Relaxed structures from a DFT study of AlCl2F adsorbed on Al-terminated γ-TiAl(110)

They can include metastable forms and reference structures, such as a clean host or a free molecule. Learned potentials proposed many of the starting structures, and made any amorphous part.

A slab (Al49Cl2FTi36), relaxed in rev-vdW-DF2 with the first 48 atoms held:
88
Lattice="12.1905 0 0 -4.0635 11.2331 0 0 0 25" pbc="T T F"
Al 0 1.404 6
Al 4.064 1.404 6
Al 8.127 1.404 6
Al 0 4.212 6
Al 4.064 4.212 6
Al 8.127 4.212 6
Al 0 7.021 6
Al 4.064 7.021 6
Al 8.127 7.021 6
Al 0 9.829 6
Al 4.064 9.829 6
Al 8.127 9.829 6
Ti 2.032 0 7.404
Ti 6.095 0 7.404
Ti 10.159 0 7.404
Ti 2.032 2.808 7.404
Ti 6.095 2.808 7.404
Ti 10.159 2.808 7.404
Ti -2.032 5.617 7.404
Ti 2.032 5.617 7.404
Ti 6.095 5.617 7.404
Ti -2.032 8.425 7.404
Ti 2.032 8.425 7.404
Ti 6.095 8.425 7.404
Al 0 1.404 8.808
Al 4.064 1.404 8.808
Al 8.127 1.404 8.808
Al 0 4.212 8.808
Al 4.064 4.212 8.808
Al 8.127 4.212 8.808
Al 0 7.021 8.808
Al 4.064 7.021 8.808
Al 8.127 7.021 8.808
Al 0 9.829 8.808
Al 4.064 9.829 8.808
Al 8.127 9.829 8.808
Ti 2.032 0 10.212
Ti 6.095 0 10.212
Ti 10.159 0 10.212
Ti 2.032 2.808 10.212
Ti 6.095 2.808 10.212
Ti 10.159 2.808 10.212
Ti -2.032 5.617 10.212
Ti 2.032 5.617 10.212
Ti 6.095 5.617 10.212
Ti -2.032 8.425 10.212
Ti 2.032 8.425 10.212
Ti 6.095 8.425 10.212
Al 0.004 1.405 11.646
Al 4.059 1.409 11.646
Al 8.13 1.402 11.642
Al 0.003 4.208 11.64
Al 4.057 4.207 11.633
Al 8.134 4.213 11.639
Al -0.001 7.024 11.628
Al 4.062 7.019 11.631
Al 8.13 7.016 11.637
Al 0 9.837 11.635
Al 4.061 9.833 11.636
Al 8.127 9.825 11.63
Ti 2.028 5.618 13.024
Ti -2.028 8.431 13.037
Ti 2.039 8.426 13.035
Ti 6.082 8.413 13.035
Ti 2.041 0.011 13.056
Ti 6.079 0.012 13.071
Ti 2.01 2.803 13.11
Ti 6.11 2.805 13.058
Ti 10.164 2.809 13.06
Ti -2.008 5.614 13.067
Ti 6.093 5.608 13.05
Ti 6.109 11.227 13.06
Al 4.074 4.218 14.339
Al 0.004 7.04 14.346
Al 8.116 9.793 14.341
Al 8.136 1.402 14.384
Al 8.139 4.214 14.376
Al 4.056 7.014 14.363
Al 8.129 7.015 14.355
Al 0.004 9.827 14.365
Al 4.062 9.828 14.362
Al -0.115 1.342 14.481
Al 4.114 1.407 14.489
Al -0.017 4.25 14.461
Al 1.885 2.6 15.797
F 0.547 1.404 16.241
Cl 0.881 4.271 16.924
Cl 3.59 1.757 16.991

A slab (Al49Cl2FTi36), relaxed in rev-vdW-DF2 with the first 48 atoms held:
88
Lattice="12.1905 0 0 -4.0635 11.2331 0 0 0 25" pbc="T T F"
Al 0 1.404 6
Al 4.064 1.404 6
Al 8.127 1.404 6
Al 0 4.212 6
Al 4.064 4.212 6
Al 8.127 4.212 6
Al 0 7.021 6
Al 4.064 7.021 6
Al 8.127 7.021 6
Al 0 9.829 6
Al 4.064 9.829 6
Al 8.127 9.829 6
Ti 2.032 0 7.404
Ti 6.095 0 7.404
Ti 10.159 0 7.404
Ti 2.032 2.808 7.404
Ti 6.095 2.808 7.404
Ti 10.159 2.808 7.404
Ti -2.032 5.617 7.404
Ti 2.032 5.617 7.404
Ti 6.095 5.617 7.404
Ti -2.032 8.425 7.404
Ti 2.032 8.425 7.404
Ti 6.095 8.425 7.404
Al 0 1.404 8.808
Al 4.064 1.404 8.808
Al 8.127 1.404 8.808
Al 0 4.212 8.808
Al 4.064 4.212 8.808
Al 8.127 4.212 8.808
Al 0 7.021 8.808
Al 4.064 7.021 8.808
Al 8.127 7.021 8.808
Al 0 9.829 8.808
Al 4.064 9.829 8.808
Al 8.127 9.829 8.808
Ti 2.032 0 10.212
Ti 6.095 0 10.212
Ti 10.159 0 10.212
Ti 2.032 2.808 10.212
Ti 6.095 2.808 10.212
Ti 10.159 2.808 10.212
Ti -2.032 5.617 10.212
Ti 2.032 5.617 10.212
Ti 6.095 5.617 10.212
Ti -2.032 8.425 10.212
Ti 2.032 8.425 10.212
Ti 6.095 8.425 10.212
Al -0.001 1.405 11.634
Al 4.062 1.402 11.631
Al 8.129 1.405 11.63
Al -0.002 4.215 11.634
Al 4.067 4.217 11.634
Al 8.125 4.218 11.636
Al 0 7.029 11.643
Al 4.07 7.014 11.645
Al 0.001 9.823 11.639
Al 4.065 9.826 11.631
Al 8.125 9.829 11.632
Al 8.119 7.015 11.652
Ti 2.039 0.003 13.04
Ti 6.093 0.002 13.037
Ti 2.027 2.811 13.045
Ti 6.092 2.805 13.022
Ti 6.092 11.231 13.035
Ti 10.159 2.813 13.053
Ti -2.021 5.625 13.056
Ti 2.018 5.625 13.051
Ti 6.097 5.615 13.121
Ti -2.06 8.425 13.075
Ti 2.064 8.418 13.072
Ti 6.086 8.414 13.052
Al 4.04 4.197 14.342
Al -0.001 1.406 14.356
Al 4.064 1.406 14.362
Al 8.128 1.406 14.354
Al -0.001 4.216 14.373
Al 8.148 4.182 14.369
Al 0.002 7.031 14.387
Al 0.005 9.827 14.364
Al 4.066 9.845 14.36
Al 8.126 9.857 14.351
Al 4.015 7.026 14.514
Al 8.21 7.059 14.504
Al 6.198 5.759 15.856
F 7.572 6.931 16.264
Cl 4.475 6.861 16.904
Cl 6.756 4.135 17.195

A slab (Al49Cl2FTi36), relaxed in rev-vdW-DF2 with the first 48 atoms held:
88
Lattice="12.1905 0 0 -4.0635 11.2331 0 0 0 25" pbc="T T F"
Al 0 1.404 6
Al 4.064 1.404 6
Al 8.127 1.404 6
Al 0 4.212 6
Al 4.064 4.212 6
Al 8.127 4.212 6
Al 0 7.021 6
Al 4.064 7.021 6
Al 8.127 7.021 6
Al 0 9.829 6
Al 4.064 9.829 6
Al 8.127 9.829 6
Ti 2.032 0 7.404
Ti 6.095 0 7.404
Ti 10.159 0 7.404
Ti 2.032 2.808 7.404
Ti 6.095 2.808 7.404
Ti 10.159 2.808 7.404
Ti -2.032 5.617 7.404
Ti 2.032 5.617 7.404
Ti 6.095 5.617 7.404
Ti -2.032 8.425 7.404
Ti 2.032 8.425 7.404
Ti 6.095 8.425 7.404
Al 0 1.404 8.808
Al 4.064 1.404 8.808
Al 8.127 1.404 8.808
Al 0 4.212 8.808
Al 4.064 4.212 8.808
Al 8.127 4.212 8.808
Al 0 7.021 8.808
Al 4.064 7.021 8.808
Al 8.127 7.021 8.808
Al 0 9.829 8.808
Al 4.064 9.829 8.808
Al 8.127 9.829 8.808
Ti 2.032 0 10.212
Ti 6.095 0 10.212
Ti 10.159 0 10.212
Ti 2.032 2.808 10.212
Ti 6.095 2.808 10.212
Ti 10.159 2.808 10.212
Ti -2.032 5.617 10.212
Ti 2.032 5.617 10.212
Ti 6.095 5.617 10.212
Ti -2.032 8.425 10.212
Ti 2.032 8.425 10.212
Ti 6.095 8.425 10.212
Al 0.001 1.406 11.631
Al 4.064 1.4 11.628
Al 8.124 1.409 11.637
Al 0.006 4.218 11.634
Al 4.061 4.217 11.64
Al 8.12 4.212 11.639
Al 0.005 7.015 11.646
Al 4.059 7.019 11.647
Al 8.124 7.024 11.642
Al 0 9.821 11.635
Al 4.063 9.832 11.63
Al 8.129 9.824 11.636
Ti 10.172 0.01 13.036
Ti 2.035 2.806 13.023
Ti 10.16 2.816 13.05
Ti -2.038 11.232 13.035
Ti 2.028 11.227 13.037
Ti 6.073 2.811 13.066
Ti 2.053 5.621 13.111
Ti 6.091 5.617 13.059
Ti 10.143 5.62 13.057
Ti -2.013 8.412 13.072
Ti 2.022 8.413 13.056
Ti 6.08 8.43 13.062
Al 4.06 1.386 14.346
Al -0.011 4.205 14.34
Al 4.073 9.865 14.341
Al 0.007 1.41 14.363
Al 8.125 1.41 14.355
Al 8.115 4.211 14.377
Al 8.119 7.024 14.385
Al -0.003 9.831 14.365
Al 8.129 9.829 14.363
Al 4.081 4.174 14.455
Al -0.05 7.017 14.491
Al 4.176 7.081 14.483
Al 2.179 5.816 15.798
F 3.515 7.015 16.243
Cl 3.173 4.148 16.932
Cl 0.47 6.662 16.988

A slab (Al49Cl2FTi36), relaxed in rev-vdW-DF2 with the first 48 atoms held:
88
Lattice="12.1905 0 0 -4.0635 11.2331 0 0 0 25" pbc="T T F"
Al 0 1.404 6
Al 4.064 1.404 6
Al 8.127 1.404 6
Al 0 4.212 6
Al 4.064 4.212 6
Al 8.127 4.212 6
Al 0 7.021 6
Al 4.064 7.021 6
Al 8.127 7.021 6
Al 0 9.829 6
Al 4.064 9.829 6
Al 8.127 9.829 6
Ti 2.032 0 7.404
Ti 6.095 0 7.404
Ti 10.159 0 7.404
Ti 2.032 2.808 7.404
Ti 6.095 2.808 7.404
Ti 10.159 2.808 7.404
Ti -2.032 5.617 7.404
Ti 2.032 5.617 7.404
Ti 6.095 5.617 7.404
Ti -2.032 8.425 7.404
Ti 2.032 8.425 7.404
Ti 6.095 8.425 7.404
Al 0 1.404 8.808
Al 4.064 1.404 8.808
Al 8.127 1.404 8.808
Al 0 4.212 8.808
Al 4.064 4.212 8.808
Al 8.127 4.212 8.808
Al 0 7.021 8.808
Al 4.064 7.021 8.808
Al 8.127 7.021 8.808
Al 0 9.829 8.808
Al 4.064 9.829 8.808
Al 8.127 9.829 8.808
Ti 2.032 0 10.212
Ti 6.095 0 10.212
Ti 10.159 0 10.212
Ti 2.032 2.808 10.212
Ti 6.095 2.808 10.212
Ti 10.159 2.808 10.212
Ti -2.032 5.617 10.212
Ti 2.032 5.617 10.212
Ti 6.095 5.617 10.212
Ti -2.032 8.425 10.212
Ti 2.032 8.425 10.212
Ti 6.095 8.425 10.212
Al 0.009 1.409 11.633
Al 4.067 1.399 11.641
Al 8.117 1.393 11.647
Al 0.002 4.211 11.635
Al 4.066 4.22 11.624
Al 8.123 4.201 11.636
Al -0.001 7.015 11.623
Al 4.066 7.033 11.637
Al 8.126 7.019 11.633
Al 0.003 9.834 11.641
Al 4.056 9.839 11.648
Al 8.134 9.825 11.633
Ti 2.028 0.001 13.042
Ti 2.036 5.633 13.034
Ti 6.102 5.613 13.04
Ti 10.145 5.603 13.037
Ti -2.02 8.415 13.048
Ti 10.209 0 13.056
Ti 2.053 2.817 13.05
Ti 6.088 2.795 13.053
Ti 10.162 2.795 13.056
Ti 2.026 8.44 13.054
Ti 6.104 8.436 13.056
Ti 1.967 11.231 13.151
Al 4.056 4.249 14.336
Al -0.016 6.985 14.331
Al 0.031 1.413 14.381
Al 8.157 1.393 14.364
Al 0.009 4.21 14.355
Al 8.123 4.198 14.373
Al 4.069 7.038 14.369
Al 8.133 7.016 14.363
Al 4.099 9.837 14.369
Al 8.157 9.824 14.381
Al 3.976 1.45 14.499
Al -0.099 9.781 14.495
Al 1.876 11.212 15.889
Cl 4.564 1.645 16.808
Cl 0.458 9.572 16.802
F 3.203 11.178 16.942
